Relaxed surfaces of Ni4Ge3Si (P21/m)

Miller indices refer to the conventional cell with roughly a = 5.4 Å, b = 3.4 Å, c = 11.6 Å, beta = 90.0°. A slab's termination, or an adsorbate's site, needn't be the most stable one. Unless it was free, the lattice is the bulk crystal's, which may come from another functional.

A (012) slab with H added as an adsorbate (Ge36HNi48Si12), relaxed in r2SCAN with the first 48 atoms held:
97
Lattice="10.5599 0 0 -0.0064 13.3787 0 0 0 21.832" pbc="T T F"
Ge 1.704 0.631 5.813
Ge 6.984 0.631 5.813
Ge 1.716 7.377 5.751
Ge 6.996 7.377 5.751
Ge 0.942 10.729 5.821
Ge 6.222 10.729 5.821
Si 0.947 3.983 6.054
Si 6.227 3.983 6.054
Ni 2.598 5.354 6.676
Ni 7.878 5.354 6.676
Ni 0.02 8.733 6.668
Ni 5.3 8.733 6.668
Ni 0.065 2.011 6.791
Ni 5.345 2.011 6.791
Ni 0.085 5.987 6.833
Ni 5.365 5.987 6.833
Ni 2.654 12.015 6.766
Ni 7.934 12.015 6.766
Ni 2.602 9.383 6.896
Ni 7.882 9.383 6.896
Ni 2.525 2.67 6.995
Ni 7.805 2.67 6.995
Ni 0.049 12.661 6.961
Ni 5.329 12.661 6.961
Ge 4.262 4.03 7.646
Ge 9.542 4.03 7.646
Ge 3.646 7.372 7.589
Ge 8.926 7.372 7.589
Si 4.302 10.688 7.615
Si 9.582 10.688 7.615
Ge 3.626 0.684 7.661
Ge 8.906 0.684 7.661
Ge 1.597 5.846 8.714
Ge 6.877 5.846 8.714
Ge 1.026 9.166 8.696
Ge 6.306 9.166 8.696
Si 1.02 2.486 8.776
Si 6.3 2.486 8.776
Ge 1.599 12.516 8.751
Ge 6.879 12.516 8.751
Ni 2.632 3.853 9.529
Ni 7.912 3.853 9.529
Ni 5.224 7.243 9.542
Ni 10.504 7.243 9.542
Ni 2.724 10.531 9.457
Ni 8.004 10.531 9.457
Ni 5.278 0.582 9.56
Ni 10.558 0.582 9.56
Ni 0.048 4.4 9.792
Ni 5.33 4.402 9.793
Ni 2.636 7.786 9.812
Ni 7.917 7.791 9.787
Ni 5.283 11.055 9.778
Ni 10.553 11.061 9.775
Ni 2.551 1.11 9.875
Ni 7.83 1.115 9.871
Si 9.524 9.157 10.547
Ge 4.248 2.477 10.637
Ge 9.525 2.477 10.643
Ge 3.672 5.799 10.613
Ge 8.951 5.801 10.61
Si 4.251 9.151 10.554
Ge 3.676 12.504 10.585
Ge 8.947 12.51 10.586
Si 6.26 0.946 11.721
Si 0.97 0.954 11.724
Ge 1.629 4.261 11.741
Ge 0.968 7.617 11.725
Ge 6.322 7.623 11.691
Ge 6.942 10.94 11.68
Ge 1.655 10.967 11.665
Ge 6.919 4.273 11.751
Ni 2.738 8.967 12.323
Ni 2.675 2.255 12.438
Ni 7.95 2.256 12.449
Ni 8.065 8.966 12.377
Ni 5.228 12.35 12.37
Ni 10.498 12.357 12.368
Ni 10.466 5.64 12.463
Ni 5.192 5.661 12.476
Ni 5.205 9.632 12.535
Ni 10.491 9.644 12.501
Ni 2.668 6.293 12.643
Ni 2.616 13.008 12.566
Ni 7.896 12.992 12.58
Ni 5.258 2.909 12.66
Ni 10.531 2.906 12.671
Ni 7.971 6.286 12.655
Si 4.323 7.661 13.251
Si 9.611 7.64 13.435
Ge 4.341 0.908 13.511
Ge 9.612 0.909 13.518
Ge 3.568 11.006 13.516
Ge 8.859 10.988 13.519
Ge 3.562 4.273 13.57
Ge 8.851 4.29 13.583
H 10.052 7.721 14.86

A (012) slab with H added as an adsorbate (Ge36HNi48Si12), relaxed in r2SCAN with the first 48 atoms held:
97
Lattice="10.5599 0 0 -0.0064 13.3787 0 0 0 21.832" pbc="T T F"
Ge 1.704 0.631 5.813
Ge 6.984 0.631 5.813
Ge 1.716 7.377 5.751
Ge 6.996 7.377 5.751
Ge 0.942 10.729 5.821
Ge 6.222 10.729 5.821
Si 0.947 3.983 6.054
Si 6.227 3.983 6.054
Ni 2.598 5.354 6.676
Ni 7.878 5.354 6.676
Ni 0.02 8.733 6.668
Ni 5.3 8.733 6.668
Ni 0.065 2.011 6.791
Ni 5.345 2.011 6.791
Ni 0.085 5.987 6.833
Ni 5.365 5.987 6.833
Ni 2.654 12.015 6.766
Ni 7.934 12.015 6.766
Ni 2.602 9.383 6.896
Ni 7.882 9.383 6.896
Ni 2.525 2.67 6.995
Ni 7.805 2.67 6.995
Ni 0.049 12.661 6.961
Ni 5.329 12.661 6.961
Ge 4.262 4.03 7.646
Ge 9.542 4.03 7.646
Ge 3.646 7.372 7.589
Ge 8.926 7.372 7.589
Si 4.302 10.688 7.615
Si 9.582 10.688 7.615
Ge 3.626 0.684 7.661
Ge 8.906 0.684 7.661
Ge 1.597 5.846 8.714
Ge 6.877 5.846 8.714
Ge 1.026 9.166 8.696
Ge 6.306 9.166 8.696
Si 1.02 2.486 8.776
Si 6.3 2.486 8.776
Ge 1.599 12.516 8.751
Ge 6.879 12.516 8.751
Ni 2.632 3.853 9.529
Ni 7.912 3.853 9.529
Ni 5.224 7.243 9.542
Ni 10.504 7.243 9.542
Ni 2.724 10.531 9.457
Ni 8.004 10.531 9.457
Ni 5.278 0.582 9.56
Ni 10.558 0.582 9.56
Ni 0.057 4.394 9.796
Ni 5.326 4.402 9.789
Ni 2.642 7.794 9.799
Ni 7.923 7.788 9.803
Ni -0.001 11.062 9.777
Ni 5.276 11.061 9.776
Ni 2.545 1.117 9.861
Ni 7.832 1.111 9.874
Ge 4.241 2.482 10.619
Ge 9.527 2.474 10.641
Ge 3.673 5.803 10.621
Ge 8.964 5.796 10.621
Si 4.25 9.159 10.564
Si 9.533 9.158 10.558
Ge 3.657 12.505 10.566
Ge 8.95 12.507 10.582
Si 0.995 0.962 11.72
Si 6.241 0.957 11.742
Ge 6.916 4.274 11.739
Ge 1.019 7.607 11.691
Ge 6.292 7.613 11.691
Ge 1.661 10.957 11.679
Ge 6.933 10.953 11.671
Ge 1.642 4.259 11.752
Ni 2.75 8.968 12.348
Ni 8.033 8.969 12.339
Ni 5.218 12.351 12.336
Ni 7.95 2.257 12.44
Ni 10.511 12.364 12.359
Ni 2.698 2.262 12.479
Ni 10.476 5.65 12.5
Ni 5.19 5.653 12.491
Ni 5.209 9.63 12.549
Ni 10.494 9.63 12.54
Ni 5.251 2.919 12.634
Ni 2.618 12.992 12.568
Ni 7.894 13.009 12.565
Ni 10.54 2.907 12.665
Ni 2.678 6.279 12.668
Ni 7.961 6.288 12.656
Si 4.328 7.656 13.288
Si 9.614 7.657 13.282
Ge 4.317 0.881 13.538
Ge 9.617 0.911 13.509
Ge 3.587 11.03 13.531
Ge 8.862 11.019 13.514
Ge 3.565 4.254 13.587
Ge 8.84 4.26 13.58
H 4.785 0.866 15.003

A (012) slab with O added as an adsorbate (Ge36Ni48OSi12), relaxed in r2SCAN with the first 48 atoms held:
97
Lattice="10.5599 0 0 -0.0064 13.3787 0 0 0 21.832" pbc="T T F"
Ge 1.704 0.631 5.813
Ge 6.984 0.631 5.813
Ge 1.716 7.377 5.751
Ge 6.996 7.377 5.751
Ge 0.942 10.729 5.821
Ge 6.222 10.729 5.821
Si 0.947 3.983 6.054
Si 6.227 3.983 6.054
Ni 2.598 5.354 6.676
Ni 7.878 5.354 6.676
Ni 0.02 8.733 6.668
Ni 5.3 8.733 6.668
Ni 0.065 2.011 6.791
Ni 5.345 2.011 6.791
Ni 0.085 5.987 6.833
Ni 5.365 5.987 6.833
Ni 2.654 12.015 6.766
Ni 7.934 12.015 6.766
Ni 2.602 9.383 6.896
Ni 7.882 9.383 6.896
Ni 2.525 2.67 6.995
Ni 7.805 2.67 6.995
Ni 0.049 12.661 6.961
Ni 5.329 12.661 6.961
Ge 4.262 4.03 7.646
Ge 9.542 4.03 7.646
Ge 3.646 7.372 7.589
Ge 8.926 7.372 7.589
Si 4.302 10.688 7.615
Si 9.582 10.688 7.615
Ge 3.626 0.684 7.661
Ge 8.906 0.684 7.661
Ge 1.597 5.846 8.714
Ge 6.877 5.846 8.714
Ge 1.026 9.166 8.696
Ge 6.306 9.166 8.696
Si 1.02 2.486 8.776
Si 6.3 2.486 8.776
Ge 1.599 12.516 8.751
Ge 6.879 12.516 8.751
Ni 2.632 3.853 9.529
Ni 7.912 3.853 9.529
Ni 5.224 7.243 9.542
Ni 10.504 7.243 9.542
Ni 2.724 10.531 9.457
Ni 8.004 10.531 9.457
Ni 5.278 0.582 9.56
Ni 10.558 0.582 9.56
Ni 5.271 11.076 9.742
Ni 0.049 4.404 9.791
Ni 5.326 4.4 9.783
Ni 2.655 7.794 9.797
Ni 7.919 7.785 9.794
Ni 10.552 11.066 9.762
Ni 2.551 1.113 9.868
Ni 7.828 1.113 9.877
Si 9.538 9.151 10.536
Ge 4.244 2.479 10.642
Ge 9.526 2.479 10.637
Ge 3.679 5.802 10.632
Ge 8.952 5.799 10.614
Si 4.279 9.166 10.584
Ge 3.671 12.509 10.587
Ge 8.943 12.504 10.583
Si 0.971 0.956 11.722
Si 6.245 0.958 11.721
Ge 1.629 4.279 11.75
Ge 6.893 4.276 11.749
Ge 1.027 7.609 11.683
Ge 6.26 7.605 11.676
Ge 1.635 10.959 11.653
Ge 6.911 10.963 11.693
Ni 2.752 8.973 12.302
Ni 8.028 8.965 12.277
Ni 2.664 2.262 12.444
Ni 7.946 2.264 12.437
Ni 5.207 12.368 12.39
Ni 10.495 12.36 12.364
Ni 5.178 5.664 12.513
Ni 10.466 5.664 12.488
Ni 10.482 9.635 12.516
Ni 7.947 6.297 12.639
Ni 5.245 9.609 12.577
Ni 2.609 13.007 12.565
Ni 7.885 13.012 12.563
Ni 5.249 2.908 12.672
Ni 10.529 2.915 12.664
Ni 2.687 6.29 12.689
Si 9.593 7.672 13.251
Ge 4.32 0.919 13.508
Ge 9.607 0.911 13.501
Si 4.276 7.659 13.456
Ge 3.555 10.964 13.471
Ge 8.847 11.003 13.499
Ge 3.558 4.273 13.574
Ge 8.829 4.282 13.569
O 5.083 8.472 14.533
